Relaxed surfaces of Zn3WN4 (Pmn21)

Miller indices refer to the conventional cell with roughly a = 6.5 Å, b = 5.7 Å, c = 5.3 Å. A slab's termination, or an adsorbate's site, needn't be the most stable one. Unless it was free, the lattice is the bulk crystal's, which may come from another functional.

A (010) slab (16 N, 4 W and 12 Zn atoms), relaxed in r2SCAN:
32
Lattice="5.3081 0 0 0 6.5143 0 0 0 24.1207" pbc="T T F"
N 3.304 1.722 7.429
N 3.304 4.792 7.429
Zn 5.187 1.638 7.686
Zn 5.187 4.876 7.686
Zn 2.665 0 8.15
N 0.787 3.257 8.247
W 2.673 3.257 8.228
N 0.664 0 8.427
N 3.288 3.257 10.035
W 0.05 0 10.234
N 3.516 0 10.206
Zn 5.305 3.257 10.245
N 0.654 1.545 11.102
Zn 2.697 1.646 11.073
Zn 2.697 4.868 11.073
N 0.654 4.969 11.102
Zn 0.043 1.611 13.047
N 3.308 1.712 13.018
N 3.308 4.802 13.018
Zn 0.043 4.903 13.047
Zn 2.651 0 13.876
N 0.862 3.257 13.915
W 2.704 3.257 13.887
N 0.634 0 14.086
N 3.318 3.257 15.694
W 0.019 0 15.893
N 3.441 0 15.874
Zn 0.011 3.257 15.971
Zn 2.533 1.619 16.435
Zn 2.533 4.895 16.435
N 0.65 1.535 16.692
N 0.65 4.979 16.692

A (110) slab (24 N, 6 W and 18 Zn atoms), relaxed in r2SCAN:
48
Lattice="5.3081 0 0 0 8.6132 0 0 0 26.8231" pbc="T T F"
N 0.668 8.095 7.46
Zn 2.554 7.869 7.654
N 3.317 6.094 7.859
Zn 5.212 6.382 7.952
N 0.672 2.35 8.526
N 3.446 0.637 8.743
W 0.029 0.652 8.747
Zn 2.569 2.363 8.762
N 0.816 5.505 9.464
W 2.682 5.488 9.482
Zn 0.027 3.675 9.85
N 3.327 3.759 9.871
N 0.624 0.027 10.452
Zn 2.657 8.569 10.588
N 3.284 6.658 10.827
Zn 0.018 6.781 10.94
Zn 2.683 3.074 11.692
N 0.646 3.163 11.748
Zn 0.029 1.231 11.945
N 3.298 1.173 12.062
N 0.635 6.059 12.73
Zn 2.671 6.143 12.691
W 0.027 4.316 13.08
N 3.475 4.318 13.101
N 0.821 0.591 13.722
W 2.681 0.593 13.744
Zn 0.017 7.379 14.132
N 3.289 7.463 14.093
N 0.644 3.736 14.761
Zn 2.683 3.678 14.879
N 3.3 1.746 15.075
Zn 0.029 1.835 15.131
Zn 2.672 6.741 15.884
N 0.63 6.864 15.996
Zn 0.003 4.953 16.235
N 3.278 4.882 16.371
N 0.673 1.151 16.952
Zn 2.681 1.234 16.974
W 0.028 8.034 17.341
N 3.47 8.017 17.359
Zn 5.223 2.546 18.061
N 0.792 4.272 18.08
W 2.683 4.257 18.076
N 3.326 2.559 18.297
Zn 2.558 7.14 18.871
N 0.663 7.428 18.964
Zn 5.208 5.654 19.169
N 3.322 5.427 19.363

A (120) slab (32 N, 8 W and 24 Zn atoms), relaxed in r2SCAN:
64
Lattice="5.3081 0 0 0 14.1949 0 0 0 25.9427" pbc="T T F"
N 3.338 3.635 7.441
Zn 5.221 3.903 7.615
N 0.687 5.678 7.693
Zn 2.574 5.381 7.797
N 3.316 0.822 8.689
W 2.687 2.547 8.792
N 0.803 2.582 8.779
Zn 5.203 0.881 8.948
N 3.455 6.4 9.247
W 0.039 6.409 9.265
N 0.679 8.096 9.567
Zn 2.581 8.047 9.774
N 3.294 11.899 10.08
Zn 2.663 13.773 10.072
Zn 5.188 12.07 10.268
N 0.659 13.868 10.297
N 3.28 3.288 10.449
Zn 0.003 3.398 10.619
N 0.628 5.3 10.71
Zn 2.664 5.175 10.782
Zn 0.023 8.959 11.228
N 3.324 9.06 11.253
N 0.807 10.826 11.436
W 2.677 10.831 11.435
N 3.509 0.373 11.94
W 0.045 0.392 11.956
N 0.643 2.159 12.117
Zn 2.693 2.236 12.062
Zn 0.049 6.001 12.502
N 3.304 5.905 12.571
Zn 2.675 7.846 12.744
N 0.642 7.907 12.871
N 3.296 11.514 13.072
Zn 0.021 11.575 13.199
Zn 2.703 13.42 13.441
N 0.65 13.516 13.372
N 3.297 3.068 13.826
Zn 0.039 2.99 13.88
W 2.699 4.834 13.987
N 0.855 4.853 14.002
W 0.023 8.59 14.508
N 3.461 8.595 14.506
N 0.67 10.361 14.69
Zn 2.677 10.462 14.715
Zn 0.01 0.051 15.161
N 3.282 14.121 15.233
Zn 2.657 1.828 15.323
N 0.626 1.938 15.494
N 3.313 5.553 15.646
Zn 2.534 7.352 15.674
Zn 0.009 5.648 15.871
N 0.64 7.522 15.863
Zn 5.235 11.374 16.169
N 3.333 11.325 16.376
N 0.801 13.022 16.696
W 2.693 13.012 16.678
Zn 2.549 4.345 16.994
N 3.457 2.644 17.163
W 0.033 2.68 17.151
N 0.662 4.404 17.253
Zn 5.228 14.04 18.146
N 3.342 13.744 18.25
Zn 2.567 1.324 18.328
N 0.684 1.592 18.502
